Relaxed surfaces of NiCrO4 (Cmcm)

Miller indices refer to the conventional cell with roughly a = 5.5 Å, b = 8.2 Å, c = 6.1 Å. A slab's termination, or an adsorbate's site, needn't be the most stable one. Unless it was free, the lattice is the bulk crystal's, which may come from another functional.

A (011) slab (12 Cr, 12 Ni and 48 O atoms), relaxed in r2SCAN+U:
72
Lattice="5.4661 0 0 0 10.274 0 0 0 28.8339" pbc="T T F"
O 0 4.863 7.001
O 1.335 2.228 7.237
O 4.131 2.228 7.237
O 0 10.105 7.222
Cr 0 1.424 7.746
Ni 2.733 3.139 8.265
Ni 0 8.603 8.357
Cr 0 5.122 8.539
O 0 6.743 8.818
O 1.411 4.424 9.198
O 4.055 4.424 9.198
O 0 1.423 9.37
O 2.733 1.741 9.676
O 2.733 6.907 9.651
O 1.352 9.214 9.657
O 4.114 9.214 9.657
Cr 2.733 8.414 10.203
Ni 2.733 5.14 10.617
Ni 0 0.045 10.772
Cr 2.733 1.863 11.274
O 2.733 3.422 11.669
O 2.733 8.412 11.806
O 1.35 1.11 11.882
O 4.116 1.11 11.882
O 1.392 5.883 12.029
O 4.074 5.883 12.029
O 0 8.823 12.111
O 0 3.589 12.158
Cr 0 5.127 12.619
Ni 0 1.866 13.216
Ni 2.733 6.945 13.179
Cr 0 8.845 13.719
O 0 0.1 14.218
O 0 5.186 14.228
O 1.389 8.066 14.279
O 4.077 8.066 14.279
O 2.733 0.332 14.614
O 1.344 2.64 14.553
O 4.122 2.64 14.553
O 2.733 5.519 14.604
Cr 2.733 1.86 15.113
Ni 2.733 8.839 15.615
Ni 0 3.761 15.653
Cr 2.733 5.578 16.213
O 2.733 1.883 16.721
O 2.733 7.117 16.674
O 1.341 4.823 16.803
O 4.125 4.823 16.803
O 1.383 9.596 16.95
O 4.083 9.596 16.95
O 0 2.294 17.026
O 0 7.284 17.163
Cr 0 8.842 17.558
Ni 2.733 0.386 18.06
Ni 0 5.565 18.215
Cr 0 2.291 18.629
O 1.381 1.492 19.175
O 4.085 1.492 19.175
O 0 3.799 19.181
O 0 8.964 19.156
O 2.733 9.282 19.462
O 1.322 6.282 19.634
O 4.144 6.282 19.634
O 2.733 3.963 20.014
Cr 2.733 5.584 20.293
Ni 2.733 2.103 20.474
Ni 0 7.567 20.567
Cr 2.733 9.282 21.086
O 2.733 0.601 21.61
O 1.398 8.478 21.595
O 4.068 8.478 21.595
O 2.733 5.843 21.831

A (112) slab (20 Cr, 20 Ni and 80 O atoms), relaxed in r2SCAN+U:
120
Lattice="9.8644 0 0 3.8066 10.9974 0 0 0 27.9737" pbc="T T F"
O 4.906 0.673 6.984
O 9.839 0.673 6.984
O 5.24 7.805 8.336
O 10.173 7.805 8.336
O 5.838 10.644 8.263
O 10.77 10.644 8.263
Cr 0.51 0.256 8.399
Cr 5.442 0.256 8.399
O 4.329 5.243 8.441
O 9.261 5.243 8.441
Ni 6.723 9.022 8.926
Ni 11.655 9.022 8.926
Ni 4.965 3.545 9.077
Ni 9.897 3.545 9.077
O 8.344 10.069 9.071
O 13.277 10.069 9.071
Cr 4.402 6.719 9.207
Cr 9.334 6.719 9.207
O 5.401 1.679 9.424
O 10.333 1.679 9.424
O 2.846 7.31 9.544
O 7.778 7.31 9.544
O 1.767 4.232 9.637
O 6.699 4.232 9.637
O 5.179 6.496 10.605
O 10.111 6.496 10.605
O 4.041 3.441 10.818
O 8.973 3.441 10.818
O 6.248 9.114 10.874
O 11.18 9.114 10.874
O 3.255 0.685 11.008
O 8.187 0.684 11.008
Cr 2.457 3.957 11.078
Cr 7.389 3.957 11.078
Ni 4.935 1.703 11.417
Ni 9.867 1.703 11.417
Ni 6.849 7.248 11.405
Ni 11.781 7.248 11.405
O 1.659 2.802 11.848
O 6.591 2.802 11.848
Cr 6.287 10.521 11.803
Cr 11.219 10.521 11.803
O 2.455 5.354 12.006
O 7.388 5.354 12.006
O 0.908 0.035 12.147
O 5.841 0.035 12.147
O 3.575 8.021 12.243
O 8.507 8.021 12.243
O 7.065 10.218 13.175
O 11.998 10.218 13.175
O 5.919 7.198 13.273
O 10.851 7.198 13.273
O 4.368 1.886 13.406
O 9.3 1.887 13.406
O 5.171 4.449 13.568
O 10.103 4.449 13.568
Cr 4.349 7.715 13.618
Cr 9.281 7.715 13.618
Ni 0 0 13.987
Ni 4.932 0 13.987
Ni 1.903 5.499 13.987
Ni 6.836 5.499 13.987
Cr 4.39 3.282 14.356
Cr 9.322 3.282 14.356
O 3.568 6.548 14.405
O 8.5 6.548 14.405
O 4.371 9.111 14.568
O 9.303 9.111 14.568
O 2.82 3.799 14.701
O 7.752 3.799 14.701
O 1.673 0.78 14.798
O 6.606 0.78 14.798
O 5.164 2.976 15.73
O 10.096 2.976 15.73
O 7.83 10.962 15.827
O 12.763 10.963 15.827
O 6.283 5.644 15.968
O 11.216 5.644 15.968
O 7.08 8.196 16.125
O 12.012 8.196 16.125
Cr 2.452 0.476 16.171
Cr 7.384 0.476 16.171
Ni 1.89 3.75 16.569
Ni 6.822 3.749 16.569
Ni 3.804 9.295 16.557
Ni 8.736 9.295 16.557
Cr 6.282 7.041 16.896
Cr 11.214 7.041 16.896
O 5.484 10.313 16.966
O 10.416 10.313 16.966
O 2.491 1.884 17.1
O 7.423 1.884 17.1
O 4.698 7.556 17.155
O 9.63 7.556 17.155
O 3.56 4.502 17.369
O 8.492 4.502 17.369
O 6.972 6.765 18.337
O 11.905 6.765 18.337
O 5.893 3.687 18.43
O 10.825 3.687 18.43
O 3.338 9.318 18.549
O 8.27 9.318 18.549
Cr 4.337 4.278 18.766
Cr 9.269 4.278 18.766
O 0.394 0.929 18.902
O 5.327 0.929 18.902
Ni 3.774 7.452 18.897
Ni 8.706 7.452 18.897
Ni 2.016 1.976 19.048
Ni 6.948 1.976 19.048
O 4.41 5.754 19.533
O 9.342 5.754 19.533
O 3.498 3.193 19.638
O 8.431 3.193 19.638
Cr 8.229 10.742 19.575
Cr 13.161 10.742 19.575
O 2.901 0.353 19.711
O 7.833 0.353 19.711
O 3.832 10.324 20.99
O 8.765 10.324 20.99

A (010) slab (8 Cr, 8 Ni and 32 O atoms), relaxed in r2SCAN+U:
48
Lattice="5.4661 0 0 0 6.1747 0 0 0 30.8045" pbc="T T F"
O 0 0.247 7.166
O 0 2.837 7.16
Cr 0 1.544 8.053
O 1.449 1.546 9.023
O 4.017 1.546 9.023
Ni 2.733 0.039 9.344
Ni 2.733 3.053 9.342
O 1.412 4.633 9.431
O 4.054 4.633 9.431
Cr 0 4.631 10.376
O 2.733 0.223 11.318
O 2.733 2.86 11.315
O 0 3.331 11.324
O 0 5.929 11.328
Cr 2.733 1.543 12.235
O 1.337 1.544 13.18
O 4.129 1.544 13.18
Ni 0 3.094 13.346
Ni 0 6.169 13.348
O 1.344 4.631 13.556
O 4.122 4.631 13.556
Cr 2.733 4.63 14.517
O 0 0.232 15.357
O 0 2.852 15.355
O 2.733 3.319 15.447
O 2.733 5.939 15.45
Cr 0 1.543 16.287
O 1.389 1.544 17.249
O 4.077 1.544 17.249
Ni 2.733 0.006 17.459
Ni 2.733 3.081 17.456
O 1.396 4.631 17.624
O 4.07 4.631 17.624
Cr 0 4.63 18.569
O 2.733 0.244 19.48
O 2.733 2.842 19.477
O 0 3.311 19.487
O 0 5.947 19.49
Cr 2.733 1.544 20.428
O 1.321 1.545 21.373
O 4.145 1.545 21.373
Ni 0 3.127 21.46
Ni 0 6.14 21.462
O 1.284 4.633 21.782
O 4.182 4.633 21.782
Cr 2.733 4.632 22.751
O 2.733 3.334 23.639
O 2.733 5.925 23.645

A (021) slab (12 Cr, 12 Ni and 48 O atoms), relaxed in r2SCAN+U:
72
Lattice="5.4661 0 0 0 14.8303 0 0 0 27.7798" pbc="T T F"
O 2.733 11.167 7.198
O 1.399 8.469 8.226
O 4.067 8.469 8.226
Cr 2.733 11.681 8.68
O 2.733 13.257 8.719
O 2.733 6.187 8.946
Ni 0 9.661 8.927
Cr 2.733 7.871 8.954
O 1.291 11.119 9.479
O 4.175 11.119 9.479
O 2.733 1.05 10.417
Ni 2.733 5.11 10.474
O 2.733 8.374 10.505
Ni 0 12.143 10.559
O 0 8.794 10.754
O 2.733 3.447 11.464
O 1.386 6.097 11.522
O 4.08 6.097 11.522
O 1.33 13.409 11.488
O 4.136 13.409 11.488
Cr 2.733 1.835 11.763
O 0 3.901 12.219
Ni 2.733 7.517 12.249
Cr 0 9.384 12.239
O 0 10.993 12.18
Ni 0 14.737 12.233
Cr 0 5.508 12.276
Cr 2.733 12.909 12.3
O 2.733 11.315 12.475
O 1.325 1.387 12.627
O 4.142 1.387 12.627
O 1.392 8.857 13.041
O 4.074 8.857 13.041
Ni 0 2.545 13.715
O 0 6.022 13.796
O 2.733 13.55 13.78
O 2.733 6.535 13.984
O 0 13.837 14.001
Ni 2.733 10.011 14.065
O 1.341 3.7 14.739
O 4.125 3.7 14.739
O 1.408 11.17 15.154
O 4.058 11.17 15.154
O 0 1.241 15.306
Cr 2.733 3.173 15.541
Ni 0 5.04 15.531
Cr 2.733 7.048 15.504
Ni 2.733 12.65 15.548
Cr 0 14.478 15.481
O 2.733 1.564 15.6
O 2.733 8.656 15.561
Cr 0 10.722 16.018
O 1.347 6.46 16.258
O 4.119 6.46 16.258
O 0 9.111 16.317
O 1.403 13.978 16.293
O 4.063 13.978 16.293
O 2.733 3.762 17.026
Ni 2.733 0.414 17.221
O 0 4.183 17.275
Ni 0 7.446 17.307
O 0 11.508 17.364
O 1.442 1.437 18.301
O 4.024 1.437 18.301
Cr 0 4.686 18.826
O 0 6.369 18.834
Ni 2.733 2.896 18.852
Cr 0 0.876 19.101
O 0 14.13 19.063
O 1.334 4.088 19.554
O 4.132 4.088 19.554
O 0 1.391 20.583
